Relaxed structures from a DFT study of these cases:
- tricarbonyl(trimethylenemethane)ruthenium adsorbed on a full inhibitor layer of butanoic acid (bound by nPrCOOH + NH2* → C4H7O2* + NH3; 4.3 per nm²) on amorphous Si3N4 with 4.3 NH2 and 4.3 NH per nm²
- the reaction [C4H7O2]* + Ru(tmm)(CO)3 → [C4H7O2]Ru(tmm)(CO)2* + CO (Ru(tmm)(CO)3 = tricarbonyl(trimethylenemethane)ruthenium) at a full inhibitor layer of butanoic acid (bound by nPrCOOH + NH2* → C4H7O2* + NH3; 4.3 per nm²) on amorphous Si3N4 with 4.3 NH2 and 4.3 NH per nm²
- the reaction N-H* + Ru(tmm)(CO)3 → N-Ru(CO)3(tmm·H)* (Ru(tmm)(CO)3 = tricarbonyl(trimethylenemethane)ruthenium) at a full inhibitor layer of butanoic acid (bound by nPrCOOH + NH2* → C4H7O2* + NH3; 4.3 per nm²) on amorphous Si3N4 with 4.3 NH2 and 4.3 NH per nm²
- the reaction Ru(tmm)(CO)3 → Ru(tmm)(CO)2* + CO (Ru(tmm)(CO)3 = tricarbonyl(trimethylenemethane)ruthenium) at a full inhibitor layer of butanoic acid (bound by nPrCOOH + NH2* → C4H7O2* + NH3; 4.3 per nm²) on amorphous Si3N4 with 4.3 NH2 and 4.3 NH per nm²
- tricarbonyl(trimethylenemethane)ruthenium adsorbed on a full inhibitor layer of butanoic acid (bound by nPrCOOH + NH2* → C4H7O2* + NH3; 4.3 per nm²), less one molecule per cell, on amorphous Si3N4 with 4.3 NH2 and 4.3 NH per nm²
- the reaction Ru(tmm)(CO)3 → Ru(tmm)(CO)2* + CO (Ru(tmm)(CO)3 = tricarbonyl(trimethylenemethane)ruthenium) at a full inhibitor layer of butanoic acid (bound by nPrCOOH + NH2* → C4H7O2* + NH3; 4.3 per nm²), less one molecule per cell, on amorphous Si3N4 with 4.3 NH2 and 4.3 NH per nm²
- the reaction [C4H7O2]* + Ru(tmm)(CO)3 → [C4H7O2]Ru(tmm)(CO)2* + CO (Ru(tmm)(CO)3 = tricarbonyl(trimethylenemethane)ruthenium) at a full inhibitor layer of butanoic acid (bound by nPrCOOH + NH2* → C4H7O2* + NH3; 4.3 per nm²), less one molecule per cell, on amorphous Si3N4 with 4.3 NH2 and 4.3 NH per nm²
- the reaction N-H* + Ru(tmm)(CO)3 → N-Ru(CO)3(tmm·H)* (Ru(tmm)(CO)3 = tricarbonyl(trimethylenemethane)ruthenium) at a full inhibitor layer of butanoic acid (bound by nPrCOOH + NH2* → C4H7O2* + NH3; 4.3 per nm²), less one molecule per cell, on amorphous Si3N4 with 4.3 NH2 and 4.3 NH per nm²

They can include metastable forms and reference structures, such as a clean host or a free molecule. Learned potentials proposed many of the starting structures, and made any amorphous part.

A slab (C20H53N41O10Si31), relaxed in r2SCAN+rVV10 with the first 39 atoms held:
155
Lattice="10.7284 0 0 0.5929 10.8538 0 0 0 27.5" pbc="T T F"
H 2.188 4.547 6
H 5.754 2.33 6.18
H 10.494 4.261 6.169
H 3.997 7.335 6.398
H 6.981 8.052 6.417
H 3.483 2.948 6.589
H 6.258 10.457 6.727
H 5.228 4.859 6.786
Si 1.007 4.577 6.898
H 1.956 8.568 7.009
H 10.335 1.802 7.178
N 3.734 6.919 7.282
Si 5.192 1.868 7.478
N 3.711 2.662 7.536
N 8.811 6.255 7.483
H 2.967 10.382 7.474
N 5.474 0.144 7.553
H 8.732 0.884 7.605
H 11.187 8.916 7.608
N 0.959 6.191 7.706
Si 7.428 7.49 7.714
N 8.138 0.096 7.828
Si 4.791 5.75 7.882
Si 2.231 7.385 7.867
N 10.335 8.554 8.019
N 1.193 3.546 8.275
Si 10.277 6.88 8.401
N 3.258 10.443 8.433
Si 10.619 2.415 8.501
N 6.178 6.616 8.522
Si 6.697 0.455 8.707
N 6.376 2.136 8.839
Si 2.889 3.427 8.774
Si 9.291 9.658 8.783
Si 8.696 4.95 8.914
N 7.897 8.588 8.904
N 9.094 3.269 8.985
N 3.942 4.813 9.137
N 2.371 7.853 9.543
Si 2.272 0.801 9.612
N 0.551 1.142 9.555
Si 3.477 9.263 9.639
Si 7.491 3.037 9.831
N 9.807 5.953 9.787
N 7.268 4.742 9.878
N 3.089 2.269 9.998
N 4.976 8.648 10.024
Si 6.633 8.925 10.031
Si 6.414 6.199 10.216
N 7.108 10.536 10.335
N 9.651 10.541 10.297
Si 3.917 5.089 10.83
N 3.423 10.569 10.809
Si 10.536 0.257 10.881
Si 1.958 7.071 11.111
N 7.011 7.6 11.092
N 4.997 6.287 11.227
N 2.285 5.333 11.283
N 7.77 2.482 11.465
Si 10.013 5.759 11.456
Si 8.436 10.334 11.493
Si 3.664 2.456 11.621
N 4.647 3.804 11.649
Si 4.709 7.937 11.635
N 0.969 9.678 11.605
N 11.103 7.055 11.76
N 10.479 4.108 11.855
N 3.038 7.996 12.14
N 4.75 1.265 12.195
N 10.49 1.36 12.244
Si 9.417 2.745 12.267
Si 1.423 4.23 12.339
N 8.964 8.866 12.313
Si 4.385 10.704 12.258
Si 10.636 8.577 12.437
Si 6.453 1.73 12.507
N 8.671 6.011 12.465
Si 7.941 7.518 12.491
N 2.212 2.699 12.563
H 4.911 4.116 12.58
N 5.277 9.276 12.613
Si 2.142 9.358 12.844
N 7.393 0.374 12.872
Si 1.276 1.378 13.181
N 2.947 10.833 13.311
H 8.695 5.504 13.358
H 5.559 9.141 13.575
H 7.912 10.714 13.737
O 6.258 2.778 13.815
O 9.041 2.802 13.889
O 1.245 4.893 13.873
O 7.058 7.566 13.929
N 0.861 8.826 13.873
O 3.394 5.375 14.322
H 0.888 8.173 14.641
O 0.783 1.649 14.737
C 2.233 5.331 14.664
O 8.612 4.754 14.919
C 5.787 2.276 14.981
C 8.841 3.564 14.956
C 7.737 7.572 15.102
O 5.645 1.085 15.157
O 8.939 7.689 15.154
H 4.518 3.776 15.668
C 1.602 1.659 15.82
H 6.207 4.143 15.896
H 0.737 6.228 15.878
O 2.413 2.529 16.004
C 5.471 3.337 15.987
C 1.699 5.722 16.012
H 5.909 6.981 16.026
H 6.043 9.496 16.081
H 8.089 2.067 16.248
H 9.811 2.168 16.175
C 8.917 2.788 16.239
H 2.085 10.454 16.165
C 6.839 7.486 16.298
H 1.459 4.768 16.5
H 2.796 7.522 16.452
C 1.33 0.515 16.749
H 3.643 6.043 16.847
C 6.545 8.891 16.844
C 2.66 6.519 16.876
H 0.256 0.507 16.972
H 7.359 6.896 17.056
H 7.495 9.393 17.052
H 4.689 1.935 17.385
C 5.36 2.793 17.402
H 9.688 4.428 17.38
C 8.921 3.655 17.487
H 7.971 4.19 17.567
H 3.221 0.437 17.733
H 6.336 2.419 17.73
H 4.717 8.384 17.892
C 2.17 0.543 18.013
H 3.815 4.11 18.118
C 5.691 8.832 18.102
C 2.153 6.608 18.309
C 4.839 3.834 18.378
H 5.445 4.745 18.361
H 1.189 7.121 18.354
H 2.083 1.527 18.484
H 2.468 9.316 18.519
H 5.518 9.83 18.507
H 10.156 2.351 18.706
C 9.174 2.831 18.743
H 2.013 5.608 18.727
H 8.426 2.042 18.858
H 6.174 8.234 18.878
H 2.85 7.14 18.959
C 2.368 10.297 18.985
H 1.328 10.406 19.305
H 4.835 3.453 19.402
H 9.145 3.451 19.64
H 2.996 10.306 19.876

A slab (C27H59N41O13RuSi31), relaxed in r2SCAN+rVV10 with the first 39 atoms held:
172
Lattice="10.7284 0 0 0.5929 10.8538 0 0 0 30" pbc="T T F"
H 2.188 4.547 6
H 5.754 2.33 6.18
H 10.494 4.261 6.169
H 3.997 7.335 6.398
H 6.981 8.052 6.417
H 3.483 2.948 6.589
H 6.258 10.457 6.727
H 5.228 4.859 6.786
Si 1.007 4.577 6.898
H 1.956 8.568 7.009
H 10.335 1.802 7.178
N 3.734 6.919 7.282
Si 5.192 1.868 7.478
N 3.711 2.662 7.536
N 8.811 6.255 7.483
H 2.967 10.382 7.474
N 5.474 0.144 7.553
H 8.732 0.884 7.606
H 11.187 8.916 7.608
N 0.959 6.191 7.706
Si 7.428 7.49 7.714
N 8.138 0.096 7.828
Si 4.791 5.75 7.882
Si 2.231 7.385 7.867
N 10.335 8.554 8.019
N 1.193 3.546 8.275
Si 10.277 6.88 8.401
N 3.258 10.443 8.433
Si 10.619 2.415 8.501
N 6.178 6.616 8.522
Si 6.697 0.455 8.707
N 6.376 2.136 8.839
Si 2.889 3.427 8.774
Si 9.291 9.658 8.783
Si 8.696 4.95 8.914
N 7.897 8.588 8.904
N 9.094 3.269 8.985
N 3.942 4.813 9.137
N 2.371 7.853 9.543
Si 2.263 0.802 9.607
N 0.545 1.159 9.582
Si 3.458 9.268 9.645
N 9.83 5.936 9.796
Si 7.484 3.041 9.851
N 7.27 4.747 9.884
N 3.106 2.257 9.97
N 4.958 8.66 10.03
Si 6.614 8.926 10.013
Si 6.408 6.204 10.209
N 7.109 10.529 10.324
N 9.655 10.546 10.287
Si 3.923 5.089 10.829
N 3.395 10.576 10.809
Si 10.532 0.253 10.903
Si 1.95 7.078 11.122
N 6.999 7.608 11.066
N 4.994 6.294 11.215
N 2.284 5.333 11.27
N 7.751 2.52 11.521
Si 10.036 5.764 11.481
Si 8.444 10.299 11.462
Si 3.693 2.436 11.577
N 4.667 3.791 11.629
Si 4.688 7.939 11.638
N 0.954 9.656 11.596
N 11.11 7.058 11.814
N 10.521 4.141 11.991
N 4.758 1.236 12.138
N 3.019 8.001 12.152
Si 4.362 10.698 12.25
N 10.468 1.358 12.299
Si 9.412 2.757 12.337
N 8.962 8.835 12.299
Si 1.499 4.225 12.367
Si 6.447 1.656 12.522
N 2.224 2.655 12.491
N 8.675 6.034 12.456
Si 7.914 7.52 12.462
Si 10.634 8.591 12.514
H 4.921 4.113 12.561
N 5.258 9.277 12.613
N 7.446 0.337 12.837
Si 2.096 9.353 12.877
H 8.325 5.352 13.126
Si 1.295 1.38 13.174
N 2.92 10.82 13.306
H 5.391 9.163 13.608
H 7.929 10.627 13.667
O 3.901 5.425 13.881
O 6.956 7.524 13.851
O 6.212 2.402 14.033
O 9.052 2.935 13.965
O 1.758 4.725 13.982
N 0.844 8.845 13.955
H 11.034 6.567 14.25
C 2.962 5.006 14.52
O 7.714 4.635 14.594
O 5.534 0.413 14.839
O 0.821 1.774 14.757
C 8.499 3.753 14.86
C 5.831 1.574 15.026
H 9.415 6.628 14.984
C 7.21 8.195 14.979
C 10.456 6.367 15.142
O 8.275 8.732 15.201
H 10.527 5.295 15.33
O 8.82 0.526 15.444
O 2.95 1.805 15.426
H 5.234 7.666 15.56
C 1.772 1.85 15.695
H 2.328 7.011 15.651
C 10.24 10.631 15.664
H 5.743 9.339 15.841
C 6.05 8.293 15.916
C 3.067 4.717 15.992
C 2.588 9.872 15.982
H 3.208 3.64 16.051
Ru 0.798 9.244 16.104
H 10.071 3.469 16.194
H 5.168 5.081 16.192
C 8.983 3.498 16.261
C 11.016 7.073 16.321
O 3.686 10.037 16.252
C 5.834 2.186 16.392
H 6.553 2.999 16.431
H 4.85 2.641 16.52
H 2.118 4.931 16.485
C 1.691 7.316 16.467
H 8.699 2.485 16.555
H 4.177 6.464 16.557
C 4.24 5.386 16.685
H 8.61 5.524 16.838
H 9.088 7.671 17.019
C 1.26 2.056 17.099
H 6.965 0.561 17.226
H 0.313 1.532 17.235
H 1.017 3.123 17.171
C 10.144 7.668 17.232
C 8.522 4.53 17.278
H 5.238 0.42 17.423
C 6.424 8.003 17.37
C 6.064 1.132 17.47
H 7.457 4.4 17.491
H 6.672 6.941 17.476
H 2.145 7.292 17.452
H 7.331 8.568 17.603
H 3.231 2.16 17.916
C 0.844 9.741 17.904
H 4.382 7.921 18.135
H 2.437 0.645 18.23
C 2.269 1.723 18.188
C 4.272 5.059 18.171
H 4.308 3.983 18.343
H 10.427 7.806 18.268
H 10.375 4.703 18.388
C 5.34 8.389 18.369
H 5.181 9.468 18.375
C 9.324 4.459 18.569
H 3.378 5.438 18.678
H 5.141 5.501 18.663
C 6.182 1.714 18.871
H 6.983 2.455 18.931
H 9.29 3.46 19.012
O 0.881 10.067 19.007
H 5.258 2.207 19.183
H 8.945 5.165 19.31
H 5.619 8.085 19.38
C 1.822 2.235 19.549
H 1.711 3.323 19.539
H 6.399 0.932 19.601
H 0.862 1.804 19.839
H 2.548 1.98 20.324

A slab (C20H53N41O10Si31), relaxed in r2SCAN+rVV10 with the first 39 atoms held:
155
Lattice="10.7284 0 0 0.5929 10.8538 0 0 0 27.5" pbc="T T F"
H 2.188 4.547 6
H 5.754 2.33 6.18
H 10.494 4.261 6.169
H 3.997 7.335 6.398
H 6.981 8.052 6.417
H 3.483 2.948 6.589
H 6.258 10.457 6.727
H 5.228 4.859 6.786
Si 1.007 4.577 6.898
H 1.956 8.568 7.009
H 10.335 1.802 7.178
N 3.734 6.919 7.282
Si 5.192 1.868 7.478
N 3.711 2.662 7.536
N 8.811 6.255 7.483
H 2.967 10.382 7.474
N 5.474 0.144 7.553
H 8.732 0.884 7.605
H 11.187 8.916 7.608
N 0.959 6.191 7.706
Si 7.428 7.49 7.714
N 8.138 0.096 7.828
Si 4.791 5.75 7.882
Si 2.231 7.385 7.867
N 10.335 8.554 8.019
N 1.193 3.546 8.275
Si 10.277 6.88 8.401
N 3.258 10.443 8.433
Si 10.619 2.415 8.501
N 6.178 6.616 8.522
Si 6.697 0.455 8.707
N 6.376 2.136 8.839
Si 2.889 3.427 8.774
Si 9.291 9.658 8.783
Si 8.696 4.95 8.914
N 7.897 8.588 8.904
N 9.094 3.269 8.985
N 3.942 4.813 9.137
N 2.371 7.853 9.543
Si 2.268 0.8 9.611
N 0.546 1.141 9.554
Si 3.48 9.262 9.637
Si 7.494 3.033 9.836
N 9.802 5.955 9.79
N 7.27 4.74 9.884
N 3.086 2.268 9.994
N 4.978 8.647 10.032
Si 6.637 8.92 10.034
Si 6.415 6.196 10.214
N 7.105 10.532 10.336
N 9.643 10.535 10.308
Si 3.92 5.094 10.828
N 3.418 10.567 10.806
Si 10.529 0.263 10.883
Si 1.96 7.071 11.108
N 7.032 7.586 11.08
N 4.999 6.293 11.229
N 2.288 5.337 11.28
N 7.78 2.473 11.469
Si 10.015 5.759 11.461
Si 8.424 10.339 11.51
Si 3.67 2.461 11.612
N 4.654 3.808 11.636
Si 4.702 7.941 11.64
N 0.965 9.683 11.599
N 11.105 7.058 11.75
N 10.485 4.111 11.862
N 3.032 7.998 12.143
N 4.752 1.267 12.178
N 10.499 1.362 12.25
Si 4.385 10.712 12.249
Si 9.424 2.745 12.272
Si 1.431 4.238 12.342
N 8.958 8.86 12.338
Si 10.635 8.579 12.42
Si 6.45 1.729 12.52
N 8.697 6.022 12.507
Si 7.927 7.513 12.498
N 2.221 2.709 12.554
H 4.933 4.118 12.563
N 5.277 9.282 12.612
Si 2.139 9.368 12.833
N 7.369 0.364 12.895
Si 1.288 1.392 13.181
N 2.946 10.838 13.303
H 8.758 5.521 13.401
H 5.517 9.186 13.59
H 7.86 10.65 13.733
O 6.27 2.815 13.789
O 9.028 2.794 13.886
O 1.264 4.913 13.873
O 7.021 7.457 13.905
N 0.858 8.821 13.866
O 3.425 5.317 14.321
H 0.955 8.125 14.59
O 0.835 1.717 14.736
C 2.266 5.296 14.673
C 5.697 2.445 14.966
C 9.023 3.507 15.002
O 8.99 4.722 15.028
C 7.161 8.105 15.078
O 5.295 1.323 15.169
O 7.625 9.218 15.169
H 9.382 0.706 15.458
H 4.867 4.248 15.622
H 7.699 1.106 15.651
C 1.709 1.791 15.783
H 6.593 4.158 15.805
C 5.675 3.579 15.943
H 1.234 6.688 15.878
H 5.721 6.808 15.908
O 2.41 2.755 15.952
C 1.756 5.733 16.02
C 8.675 1.202 16.126
H 2.704 10.635 16.062
C 6.657 7.281 16.226
C 9.045 2.674 16.262
H 0.975 5.031 16.323
H 7.372 6.455 16.331
C 1.657 0.58 16.663
H 10.061 2.778 16.666
H 3.666 6.45 16.661
H 5.623 9.875 16.689
H 0.609 0.29 16.778
H 8.4 3.183 16.984
C 2.837 5.867 17.075
H 4.436 8.667 17.216
H 3.232 4.871 17.287
H 8.989 10.296 17.339
C 5.492 3.141 17.389
C 5.405 9.122 17.449
C 8.627 0.499 17.476
H 4.452 2.848 17.54
C 6.499 8.064 17.519
H 6.091 2.245 17.574
H 3.416 0.98 17.807
H 7.452 8.538 17.767
H 9.576 0.576 18.011
C 2.366 0.746 17.997
H 7.857 0.928 18.122
H 5.293 5.145 18.204
H 1.962 7.531 18.157
H 6.935 4.518 18.254
H 6.282 7.356 18.325
H 1.781 2.794 18.413
C 5.883 4.241 18.368
C 2.327 6.518 18.351
H 5.303 9.638 18.404
H 2.945 10.634 18.511
H 1.501 5.948 18.784
C 1.743 1.812 18.889
H 0.697 1.583 19.108
H 3.114 6.587 19.104
H 5.731 3.927 19.402
H 2.27 1.883 19.842

A slab (C27H59N41O13RuSi31), relaxed in r2SCAN+rVV10 with the first 39 atoms held:
172
Lattice="10.7284 0 0 0.5929 10.8538 0 0 0 30" pbc="T T F"
H 2.188 4.547 6
H 5.754 2.33 6.18
H 10.494 4.261 6.169
H 3.997 7.335 6.398
H 6.981 8.052 6.417
H 3.483 2.948 6.589
H 6.258 10.457 6.727
H 5.228 4.859 6.786
Si 1.007 4.577 6.898
H 1.956 8.568 7.009
H 10.335 1.802 7.178
N 3.734 6.919 7.282
Si 5.192 1.868 7.478
N 3.711 2.662 7.536
N 8.811 6.255 7.483
H 2.967 10.382 7.474
N 5.474 0.144 7.553
H 8.732 0.884 7.606
H 11.187 8.916 7.608
N 0.959 6.191 7.706
Si 7.428 7.49 7.714
N 8.138 0.096 7.828
Si 4.791 5.75 7.882
Si 2.231 7.385 7.867
N 10.335 8.554 8.019
N 1.193 3.546 8.275
Si 10.277 6.88 8.401
N 3.258 10.443 8.433
Si 10.619 2.415 8.501
N 6.178 6.616 8.522
Si 6.697 0.455 8.707
N 6.376 2.136 8.839
Si 2.889 3.427 8.774
Si 9.291 9.658 8.783
Si 8.696 4.95 8.914
N 7.897 8.588 8.904
N 9.094 3.269 8.985
N 3.942 4.813 9.137
N 2.371 7.853 9.543
N 0.549 1.138 9.546
Si 2.268 0.799 9.607
Si 3.481 9.261 9.634
Si 7.487 3.039 9.835
N 9.799 5.957 9.794
N 7.27 4.746 9.884
N 3.079 2.27 9.99
N 4.982 8.646 10.018
Si 6.64 8.925 10.037
Si 6.422 6.205 10.22
N 7.116 10.534 10.332
N 9.654 10.529 10.297
Si 3.923 5.092 10.833
N 3.414 10.563 10.801
Si 10.535 0.261 10.874
Si 1.966 7.069 11.113
N 7.027 7.602 11.106
N 5.003 6.293 11.231
N 2.293 5.336 11.301
N 7.758 2.494 11.476
Si 10.009 5.765 11.468
Si 8.441 10.332 11.493
Si 3.659 2.462 11.605
Si 4.718 7.947 11.629
N 0.973 9.686 11.604
N 4.646 3.81 11.662
N 11.109 7.056 11.754
N 10.478 4.121 11.88
N 4.752 1.265 12.114
N 3.047 7.995 12.143
N 10.484 1.365 12.228
Si 4.385 10.719 12.24
Si 9.412 2.746 12.269
N 8.976 8.869 12.338
Si 1.428 4.233 12.359
Si 10.65 8.58 12.425
Si 6.434 1.722 12.504
N 2.206 2.695 12.548
N 8.691 6.034 12.518
Si 7.942 7.531 12.527
H 4.848 4.117 12.612
N 5.281 9.296 12.593
Si 2.152 9.365 12.835
N 7.391 0.372 12.862
Si 1.273 1.378 13.17
N 2.95 10.841 13.297
H 8.71 5.504 13.4
H 5.6 9.23 13.548
H 7.901 10.698 13.718
O 6.199 2.659 13.897
O 9.018 2.788 13.88
O 1.285 4.854 13.922
O 7.093 7.623 13.94
N 0.879 8.804 13.866
O 3.472 4.916 14.42
H 4.827 7.258 14.427
H 0.961 8.09 14.575
O 0.733 1.606 14.716
O 5.324 0.803 14.809
C 2.317 4.995 14.774
C 5.634 1.97 14.925
C 8.879 3.515 14.979
O 8.679 4.714 14.971
C 6.75 7.587 15.23
C 5.323 7.147 15.392
H 9.255 0.709 15.498
H 4.254 9.788 15.542
H 7.604 1.201 15.638
H 5.354 6.063 15.551
C 1.561 1.624 15.795
O 2.498 2.377 15.856
H 4.711 3.482 16.039
C 8.564 1.254 16.145
H 1.583 6.393 16.144
O 7.538 7.898 16.107
C 5.497 2.737 16.196
C 8.994 2.714 16.247
C 1.85 5.328 16.167
H 0.905 4.809 16.349
H 3.472 7.559 16.338
H 6.418 3.3 16.358
C 4.519 7.84 16.484
C 4.648 9.352 16.464
H 2.229 10.54 16.468
H 10.044 2.785 16.554
H 5.688 9.668 16.553
H 0.107 0.441 16.752
C 1.176 0.615 16.827
C 10.73 8.337 16.859
H 8.438 3.246 17.023
H 6.88 5.227 16.987
H 3.845 5.414 16.951
H 4.205 1.352 17.14
H 9.308 5.626 17.058
H 5.884 0.967 17.335
C 5.176 1.796 17.35
C 2.865 5.057 17.268
H 4.111 9.792 17.305
H 2.96 3.978 17.382
H 8.545 10.457 17.389
C 8.424 0.581 17.501
H 4.808 7.447 17.458
O 0.784 8.634 17.619
H 9.378 0.424 18.003
C 6.81 5.488 18.036
C 9.206 5.874 18.108
H 7.808 1.173 18.181
H 1.135 3.046 18.187
C 1.609 0.927 18.253
H 2.693 1.036 18.293
Ru 7.682 7.517 18.422
H 5.871 5.277 18.533
H 2.431 6.782 18.521
C 2.489 5.695 18.597
C 5.184 2.444 18.724
H 10.112 6.019 18.682
C 0.952 2.178 18.825
H 4.45 3.25 18.799
C 8.015 5.515 18.798
H 1.363 0.063 18.876
H 10.6 2.058 18.923
H 6.161 2.869 18.963
H 1.521 5.332 18.952
C 6.2 8.447 19.105
C 8.856 8.752 19.202
H 3.226 5.457 19.366
H 4.945 1.706 19.493
O 5.34 8.964 19.673
H 1.35 2.409 19.814
O 9.564 9.374 19.868
C 7.865 6.167 20.08
H 6.944 6.017 20.631
H 8.749 6.317 20.689

A slab (C26H59N41O12RuSi31), relaxed in r2SCAN+rVV10 with the first 39 atoms held:
170
Lattice="10.7284 0 0 0.5929 10.8538 0 0 0 30" pbc="T T F"
H 2.188 4.547 6
H 5.754 2.33 6.18
H 10.494 4.261 6.169
H 3.997 7.335 6.398
H 6.981 8.052 6.417
H 3.483 2.948 6.589
H 6.258 10.457 6.727
H 5.228 4.859 6.786
Si 1.007 4.577 6.898
H 1.956 8.568 7.009
H 10.335 1.802 7.178
N 3.734 6.919 7.282
Si 5.192 1.868 7.478
N 3.711 2.662 7.536
N 8.811 6.255 7.483
H 2.967 10.382 7.474
N 5.474 0.144 7.553
H 8.732 0.884 7.606
H 11.187 8.916 7.608
N 0.959 6.191 7.706
Si 7.428 7.49 7.714
N 8.138 0.096 7.828
Si 4.791 5.75 7.882
Si 2.231 7.385 7.867
N 10.335 8.554 8.019
N 1.193 3.546 8.275
Si 10.277 6.88 8.401
N 3.258 10.443 8.433
Si 10.619 2.415 8.501
N 6.178 6.616 8.522
Si 6.697 0.455 8.707
N 6.376 2.136 8.839
Si 2.889 3.427 8.774
Si 9.291 9.658 8.783
Si 8.696 4.95 8.914
N 7.897 8.588 8.904
N 9.094 3.269 8.985
N 3.942 4.813 9.137
N 2.371 7.853 9.543
N 0.543 1.132 9.545
Si 2.264 0.799 9.608
Si 3.479 9.263 9.636
Si 7.49 3.038 9.83
N 9.804 5.953 9.793
N 7.27 4.744 9.883
N 3.075 2.27 9.992
N 4.979 8.65 10.029
Si 6.638 8.922 10.035
Si 6.419 6.203 10.217
N 7.113 10.532 10.336
N 9.65 10.516 10.308
Si 3.921 5.097 10.831
N 3.409 10.565 10.804
Si 10.536 0.249 10.878
Si 1.959 7.074 11.115
N 7.039 7.595 11.088
N 5.002 6.296 11.23
N 2.289 5.34 11.294
N 7.77 2.484 11.464
Si 10.015 5.761 11.467
Si 8.432 10.33 11.505
Si 3.659 2.463 11.606
Si 4.705 7.946 11.638
N 0.967 9.675 11.614
N 4.645 3.811 11.651
N 11.102 7.06 11.758
N 10.485 4.116 11.878
N 4.752 1.266 12.125
N 10.496 1.358 12.227
N 3.037 7.995 12.153
Si 4.384 10.716 12.242
Si 9.423 2.738 12.257
Si 1.433 4.237 12.36
Si 10.639 8.577 12.445
N 8.959 8.868 12.372
Si 6.436 1.734 12.495
N 8.699 6.03 12.512
Si 7.935 7.516 12.511
N 2.211 2.699 12.556
H 4.867 4.121 12.596
N 5.28 9.29 12.602
N 7.381 0.381 12.872
Si 2.143 9.364 12.852
Si 1.279 1.378 13.177
N 2.953 10.837 13.303
H 8.657 5.467 13.371
H 5.518 9.185 13.579
H 7.883 10.709 13.729
O 6.235 2.743 13.837
O 9.051 2.766 13.874
O 1.296 4.884 13.912
O 6.96 7.522 13.868
N 0.862 8.823 13.883
O 3.491 5.055 14.351
O 0.756 1.609 14.728
C 2.341 5.115 14.727
H 0.923 8.176 14.656
O 5.298 0.996 14.885
C 5.654 2.154 14.915
C 8.819 3.497 14.948
O 8.509 4.673 14.914
H 4.929 7.043 14.894
C 6.973 7.465 15.2
H 9.268 0.699 15.564
H 4.584 9.707 15.6
H 7.6 1.167 15.704
C 5.623 7.087 15.734
C 1.595 1.682 15.797
O 7.981 7.709 15.846
O 2.473 2.504 15.851
H 4.758 3.752 15.908
C 5.551 3.027 16.121
C 1.894 5.505 16.112
H 5.726 6.053 16.083
H 1.652 6.577 16.075
C 8.571 1.265 16.188
C 8.974 2.731 16.23
H 6.471 3.611 16.205
H 0.946 5.001 16.31
H 6.192 9.779 16.319
H 10.028 2.824 16.52
C 5.162 9.462 16.496
H 2.393 10.6 16.49
H 0.23 0.407 16.78
C 1.288 0.653 16.838
C 5.077 7.988 16.843
H 9.317 5.15 16.942
H 3.889 5.609 16.862
H 8.415 3.257 17.004
H 4.034 7.71 17.005
H 4.226 1.828 17.246
C 2.922 5.243 17.204
H 3.031 4.166 17.323
H 4.779 10.083 17.308
H 5.88 1.311 17.367
C 5.242 2.197 17.361
H 8.653 10.538 17.547
C 8.472 0.688 17.588
H 6.943 5.275 17.701
H 5.603 7.784 17.775
O 0.534 8.916 17.846
C 9.597 5.616 17.874
C 10.186 8.495 17.868
H 9.441 0.622 18.084
H 1.266 3.13 18.139
H 10.647 5.655 18.119
Ru 8.567 7.574 18.061
H 7.822 1.292 18.224
C 1.717 1.008 18.256
H 2.802 1.112 18.296
H 2.327 6.943 18.433
C 2.577 5.885 18.542
C 7.282 5.81 18.581
C 5.394 2.939 18.678
H 4.8 3.855 18.703
C 1.068 2.279 18.795
C 7.509 8.928 18.837
H 1.466 0.16 18.898
H 10.714 2.176 18.887
H 6.432 3.223 18.866
C 8.657 5.717 18.94
H 1.729 5.391 19.021
H 3.419 5.812 19.233
H 6.544 5.967 19.358
H 5.071 2.308 19.509
O 6.907 9.683 19.468
H 1.459 2.529 19.782
C 9.059 6.665 19.952
H 10.108 6.718 20.22
H 8.365 6.892 20.753
